Relaxed structures: NiAl(110) on Mo2C(101) (ζ-Fe2N structure)

The metal film is strained to fit the substrate, and the learned potential PET-MAD placed it. DFT then relaxed the substrate's upper half and the film's two nearest planes, with the rest of the film rigid.

The substrate's slab alone (24 C and 48 Mo atoms), relaxed in r2SCAN+rVV10:
72
Lattice="-7.0197 6.0399 0 -7.0197 -6.0399 0 0 0 28.3217" pbc="T T F"
C -4.729 -3.767 5.515
Mo -6.095 -2.262 5.5
C -11.745 -0.741 5.513
C -4.725 -0.741 5.513
C -4.729 2.273 5.515
Mo -6.095 3.778 5.5
Mo -6.236 -5.281 5.655
C -8.303 0.702 5.688
C -1.283 0.702 5.688
Mo -6.236 0.759 5.655
Mo -10.371 0.756 6.053
Mo -3.352 0.756 6.053
Mo -10.419 -2.264 6.266
Mo -3.399 -2.264 6.266
Mo -8.244 -3.729 7.119
Mo -8.244 2.311 7.119
Mo -8.212 -0.7 7.238
Mo -1.192 -0.7 7.238
C -6.771 -2.256 7.381
C -6.771 3.784 7.381
Mo -5.309 -3.798 7.677
Mo -12.323 -0.73 7.677
Mo -5.303 -0.73 7.677
Mo -5.309 2.242 7.677
Mo -10.127 -2.227 8.815
Mo -3.107 -2.227 8.815
Mo -10.096 0.716 8.804
Mo -3.076 0.716 8.804
C -8.659 -3.759 9.147
C -12.168 0.739 9.147
C -5.149 0.739 9.147
C -8.659 2.281 9.147
Mo -7.227 -5.304 9.407
Mo -7.194 -2.284 9.443
Mo -7.227 0.736 9.407
Mo -7.194 3.756 9.443
Mo -5.028 -3.744 10.593
Mo -11.993 -0.715 10.616
Mo -4.974 -0.715 10.616
Mo -5.028 2.296 10.593
C -10.594 -2.265 10.936
C -3.574 -2.265 10.936
C -7.062 -0.759 10.872
C -7.062 5.281 10.872
Mo -9.135 -0.744 11.14
Mo -2.115 -0.744 11.14
Mo -9.164 -3.787 11.164
Mo -9.164 2.252 11.164
Mo -6.923 -5.348 12.392
Mo -6.957 -2.242 12.398
Mo -6.923 0.692 12.392
Mo -6.957 3.798 12.398
C -5.508 -3.776 12.639
C -8.997 0.716 12.646
C -1.978 0.716 12.646
C -5.508 2.264 12.639
Mo -11.057 0.74 12.882
Mo -4.037 0.741 12.882
Mo -11.03 -2.328 12.982
Mo -4.011 -2.328 12.982
Mo -8.762 -3.594 13.834
Mo -8.762 2.446 13.834
Mo -8.945 -0.841 14.03
Mo -1.925 -0.841 14.03
Mo -12.95 -0.708 14.384
C -10.927 -0.714 14.414
Mo -5.93 -0.707 14.384
C -3.908 -0.714 14.414
Mo -6.164 -3.776 14.516
Mo -6.164 2.264 14.516
C -7.425 -2.161 14.706
C -7.425 3.879 14.706

The strained film alone (32 Al and 32 Ni atoms), relaxed in r2SCAN+rVV10:
64
Lattice="-7.0197 6.0399 0 -7.0197 -6.0399 0 0 0 28.3217" pbc="T T F"
Al -7.214 -4.351 16.464
Al -4.581 -3.596 16.464
Al -10.723 -1.331 16.464
Al -8.091 -0.576 16.464
Al -5.458 0.179 16.464
Al -2.826 0.934 16.464
Al -8.968 3.199 16.464
Al -6.336 3.954 16.464
Ni -8.969 -2.841 16.752
Ni -6.336 -2.086 16.752
Ni -3.704 -1.331 16.752
Ni -1.071 -0.576 16.752
Ni -12.479 0.179 16.752
Ni -9.846 0.934 16.752
Ni -7.214 1.689 16.752
Ni -4.581 2.444 16.752
Ni -8.53 -4.73 18.702
Ni -5.897 -3.975 18.702
Al -10.285 -3.22 18.698
Al -7.652 -2.465 18.698
Ni -12.04 -1.71 18.702
Al -5.02 -1.71 18.698
Ni -9.407 -0.955 18.702
Al -2.387 -0.955 18.698
Al -13.795 -0.2 18.698
Ni -6.775 -0.2 18.702
Al -11.162 0.555 18.698
Ni -4.142 0.555 18.702
Al -8.53 1.31 18.698
Al -5.897 2.065 18.698
Ni -10.285 2.82 18.702
Ni -7.652 3.575 18.702
Al -7.213 -4.354 20.766
Al -4.581 -3.599 20.766
Ni -8.968 -2.845 20.766
Ni -6.336 -2.09 20.766
Al -10.723 -1.335 20.766
Ni -3.704 -1.335 20.766
Al -8.091 -0.58 20.766
Ni -1.071 -0.58 20.766
Ni -12.478 0.175 20.766
Al -5.459 0.175 20.766
Ni -9.846 0.93 20.766
Al -2.826 0.93 20.766
Ni -7.214 1.685 20.766
Ni -4.581 2.44 20.766
Al -8.968 3.195 20.766
Al -6.336 3.95 20.766
Ni -8.53 -4.732 22.787
Ni -5.897 -3.977 22.787
Al -10.285 -3.222 22.787
Al -7.652 -2.467 22.787
Ni -12.04 -1.712 22.787
Al -5.02 -1.712 22.787
Ni -9.407 -0.957 22.787
Al -2.387 -0.957 22.787
Al -13.794 -0.202 22.787
Ni -6.775 -0.202 22.787
Al -11.162 0.553 22.787
Ni -4.142 0.553 22.787
Al -8.53 1.308 22.787
Al -5.897 2.063 22.787
Ni -10.285 2.818 22.787
Ni -7.652 3.573 22.787
